Relaxed crystal structures

TlCuZrSe3 (Cmcm), relaxed in r2SCAN+rVV10:
{"group": "Cmcm", "cell": {"a": 3.848, "b": 14.425, "c": 10.136}, "sites": [["Tl", "4c", 0, 0.7489, 0.25], ["Cu", "4c", 0, 0.4626, 0.25], ["Zr", "4a", 0, 0, 0], ["Se", "4c", 0, 0.0664, 0.25], ["Se", "8f", 0, 0.372, 0.0509]]}

PbCuScTe3 (Cmcm), relaxed in r2SCAN+rVV10:
{"group": "Cmcm", "cell": {"a": 4.181, "b": 14.27, "c": 10.798}, "sites": [["Pb", "4c", 0, 0.7622, 0.25], ["Cu", "4c", 0, 0.4687, 0.25], ["Sc", "4a", 0, 0, 0], ["Te", "4c", 0, 0.0799, 0.25], ["Te", "8f", 0, 0.3609, 0.0559]]}

TlCuHfTe3 (P21/m), relaxed in r2SCAN+rVV10:
{"group": "P2_1/m", "cell": {"a": 8.472, "b": 4.074, "c": 10.948, "beta": 114.34}, "sites": [["Tl", "2e", 0.4818, 0.25, 0.6928], ["Cu", "2e", 0.9772, 0.25, 0.3952], ["Hf", "2e", 0.0335, 0.25, 0.8279], ["Te", "2e", 0.1843, 0.25, 0.1251], ["Te", "2e", 0.7223, 0.25, 0.1583], ["Te", "2e", 0.8093, 0.25, 0.5557]]}

CsCuHfTe3 (P21/m), relaxed in r2SCAN+rVV10:
{"group": "P2_1/m", "cell": {"a": 9.854, "b": 4.152, "c": 10.983, "beta": 118.92}, "sites": [["Cs", "2e", 0.476, 0.25, 0.7368], ["Cu", "2e", 0.9826, 0.25, 0.3985], ["Hf", "2e", 0.0286, 0.25, 0.8342], ["Te", "2e", 0.1663, 0.25, 0.1417], ["Te", "2e", 0.7571, 0.25, 0.142], ["Te", "2e", 0.8334, 0.25, 0.5469]]}

TlCuHfTe3 (Pnma), relaxed in r2SCAN+rVV10:
{"group": "Pnma", "cell": {"a": 15.44, "b": 4.091, "c": 10.916}, "sites": [["Tl", "4c", 0.2351, 0.25, 0.5354], ["Cu", "4c", 0.9901, 0.25, 0.4078], ["Hf", "4c", 0.0156, 0.25, 0.8192], ["Te", "4c", 0.0927, 0.25, 0.067], ["Te", "4c", 0.8623, 0.25, 0.2489], ["Te", "4c", 0.9038, 0.25, 0.6192]]}

TlCuHfTe3 (Pnma), relaxed in r2SCAN+rVV10:
{"group": "Pnma", "cell": {"a": 10.885, "b": 4.067, "c": 15.101}, "sites": [["Tl", "4c", 0.2742, 0.25, 0.5012], ["Cu", "4c", 0.2487, 0.25, 0.2145], ["Hf", "4c", 0.036, 0.25, 0.7471], ["Te", "4c", 0.2743, 0.25, 0.8204], ["Te", "4c", 0.0391, 0.25, 0.1263], ["Te", "4c", 0.4349, 0.25, 0.1123]]}
